Relaxed structures from a DFT study of these cases:
- Al in place of one Si atom 0.6 Å below the Ni-terminated δ-Ni2Si(100) surface; axes b < a < c
- Al in place of one Si atom 3.1 Å below the Ni-terminated δ-Ni2Si(100) surface; axes b < a < c
- Al in place of one Si atom 3.5 Å below the Ni-terminated δ-Ni2Si(100) surface; axes b < a < c

They can include metastable forms, forms that only their symmetry keeps from distorting, and reference structures, such as a clean host or a free molecule. Many lattices were held, and may come from another functional. Learned potentials proposed many of the starting structures, and made any amorphous part.

A slab (1 Al, 40 Ni and 19 Si atoms), relaxed in rev-vdW-DF2 with the first 24 atoms held:
60
Lattice="7.9554 0 0 -3.4654 6.5672 0 0 0 25.6" pbc="T T F"
Ni 0.833 1.489 5.5
Ni -0.9 4.773 5.5
Ni 3.056 2.662 6.145
Ni 1.323 5.945 6.145
Si 6.811 0.446 6.372
Si 5.078 3.729 6.372
Si 2.833 0.446 6.732
Si 1.101 3.729 6.732
Ni -0.922 2.662 6.958
Ni -2.655 5.945 6.958
Ni 4.811 1.489 7.603
Ni 3.078 4.773 7.603
Ni 1.412 1.794 8.006
Ni -0.321 5.078 8.006
Ni 7.145 0.622 8.652
Ni 5.412 3.905 8.652
Si 3.39 2.838 8.878
Si 1.657 6.122 8.878
Si -0.588 2.838 9.238
Si -2.321 6.122 9.238
Ni 3.167 0.622 9.464
Ni 1.434 3.905 9.464
Ni 5.39 1.794 10.109
Ni 3.657 5.078 10.109
Ni 0.816 1.48 10.529
Ni -0.912 4.766 10.519
Ni 3.05 2.659 11.146
Ni 1.319 5.943 11.132
Si 6.808 0.444 11.406
Si 5.081 3.731 11.381
Si 2.824 0.444 11.751
Si 1.094 3.722 11.751
Ni -0.918 2.662 12.028
Ni -2.653 5.949 12.028
Ni 4.803 1.471 12.586
Ni 3.059 4.776 12.586
Ni 1.367 1.77 13.031
Ni -0.331 5.072 12.994
Ni 5.416 3.907 13.634
Ni 7.121 0.609 13.686
Si 3.389 2.837 13.866
Si 1.65 6.118 13.916
Ni 3.116 0.607 14.425
Si -0.655 2.792 14.354
Ni 1.394 3.871 14.425
Si -2.396 6.091 14.354
Ni 5.286 1.811 15.07
Ni 3.612 4.981 15.069
Ni -0.804 4.822 15.464
Ni 0.847 1.495 15.606
Ni 2.962 2.611 16.089
Ni 1.255 5.908 16.118
Al 6.785 0.429 16.721
Ni -1.016 2.767 16.735
Ni -2.619 5.805 16.734
Si 2.79 0.413 16.769
Si 4.876 3.62 16.824
Si 1.051 3.71 16.77
Ni 4.706 1.439 17.438
Ni 2.979 4.712 17.437

A slab (1 Al, 40 Ni and 19 Si atoms), relaxed in rev-vdW-DF2 with the first 24 atoms held:
60
Lattice="7.9554 0 0 -3.4654 6.5672 0 0 0 25.6" pbc="T T F"
Ni 0.833 1.489 5.5
Ni -0.9 4.773 5.5
Ni 3.056 2.662 6.145
Ni 1.323 5.945 6.145
Si 6.811 0.446 6.372
Si 5.078 3.729 6.372
Si 2.833 0.446 6.732
Si 1.101 3.729 6.732
Ni -0.922 2.662 6.958
Ni -2.655 5.945 6.958
Ni 4.811 1.489 7.603
Ni 3.078 4.773 7.603
Ni 1.412 1.794 8.006
Ni -0.321 5.078 8.006
Ni 7.145 0.622 8.652
Ni 5.412 3.905 8.652
Si 3.39 2.838 8.878
Si 1.657 6.122 8.878
Si -0.588 2.838 9.238
Si -2.321 6.122 9.238
Ni 3.167 0.622 9.464
Ni 1.434 3.905 9.464
Ni 5.39 1.794 10.109
Ni 3.657 5.078 10.109
Ni 0.842 1.501 10.517
Ni -0.885 4.773 10.517
Ni 3.064 2.662 11.147
Ni 1.328 5.952 11.147
Si 6.825 0.458 11.372
Si 5.097 3.734 11.372
Si 2.833 0.446 11.784
Si 1.116 3.737 11.751
Ni -2.643 5.952 11.944
Ni -0.896 2.675 12.002
Ni 4.816 1.492 12.572
Ni 3.096 4.782 12.585
Ni 1.393 1.798 13.038
Ni -0.329 5.06 13.038
Ni 7.117 0.649 13.624
Ni 5.419 3.867 13.624
Si 3.401 2.855 13.875
Si 1.678 6.122 13.874
Si -0.618 2.822 14.332
Al -2.343 6.11 14.331
Ni 3.204 0.641 14.426
Ni 1.409 3.892 14.45
Ni 5.375 1.786 15.067
Ni 3.589 5.043 15.065
Ni 0.877 1.557 15.626
Ni -0.819 4.772 15.626
Ni 3.028 2.648 16.097
Ni 1.296 5.931 16.097
Si 2.804 0.431 16.724
Si 6.735 0.401 16.729
Si 4.997 3.693 16.729
Ni -0.957 2.645 16.796
Si 1.091 3.725 16.789
Ni -2.684 5.931 16.798
Ni 4.761 1.464 17.406
Ni 3.041 4.754 17.419

A slab (1 Al, 40 Ni and 19 Si atoms), relaxed in rev-vdW-DF2 with the first 24 atoms held:
60
Lattice="7.9554 0 0 -3.4654 6.5672 0 0 0 25.6" pbc="T T F"
Ni 0.833 1.489 5.5
Ni -0.9 4.773 5.5
Ni 3.056 2.662 6.145
Ni 1.323 5.945 6.145
Si 6.811 0.446 6.372
Si 5.078 3.729 6.372
Si 2.833 0.446 6.732
Si 1.101 3.729 6.732
Ni -0.922 2.662 6.958
Ni -2.655 5.945 6.958
Ni 4.811 1.489 7.603
Ni 3.078 4.773 7.603
Ni 1.412 1.794 8.006
Ni -0.321 5.078 8.006
Ni 7.145 0.622 8.652
Ni 5.412 3.905 8.652
Si 3.39 2.838 8.878
Si 1.657 6.122 8.878
Si -0.588 2.838 9.238
Si -2.321 6.122 9.238
Ni 3.167 0.622 9.464
Ni 1.434 3.905 9.464
Ni 5.39 1.794 10.109
Ni 3.657 5.078 10.109
Ni 0.811 1.477 10.521
Ni -0.902 4.771 10.522
Ni 3.036 2.652 11.115
Ni 1.324 5.946 11.151
Si 6.798 0.439 11.439
Si 5.089 3.735 11.374
Si 2.852 0.442 11.781
Si 1.108 3.747 11.781
Ni -0.903 2.666 12.016
Ni -2.641 5.959 12.016
Ni 4.791 1.567 12.561
Ni 3.131 4.713 12.561
Ni 1.394 1.786 13.009
Ni -0.408 5.033 13.023
Ni 5.393 3.896 13.643
Ni 7.18 0.641 13.679
Al 1.637 6.113 13.811
Si 3.381 2.835 13.924
Si -0.659 2.816 14.345
Si -2.379 6.076 14.345
Ni 3.083 0.619 14.462
Ni 1.383 3.84 14.461
Ni 5.314 1.783 15.055
Ni 3.604 5.023 15.056
Ni 0.852 1.5 15.586
Ni -0.865 4.792 15.57
Ni 2.991 2.629 16.141
Ni 1.242 5.904 16.121
Si 6.692 0.384 16.685
Si 2.788 0.419 16.787
Ni -0.986 2.639 16.753
Si 1.053 3.709 16.786
Si 4.953 3.664 16.831
Ni -2.711 5.907 16.754
Ni 4.753 1.439 17.421
Ni 3.003 4.755 17.422
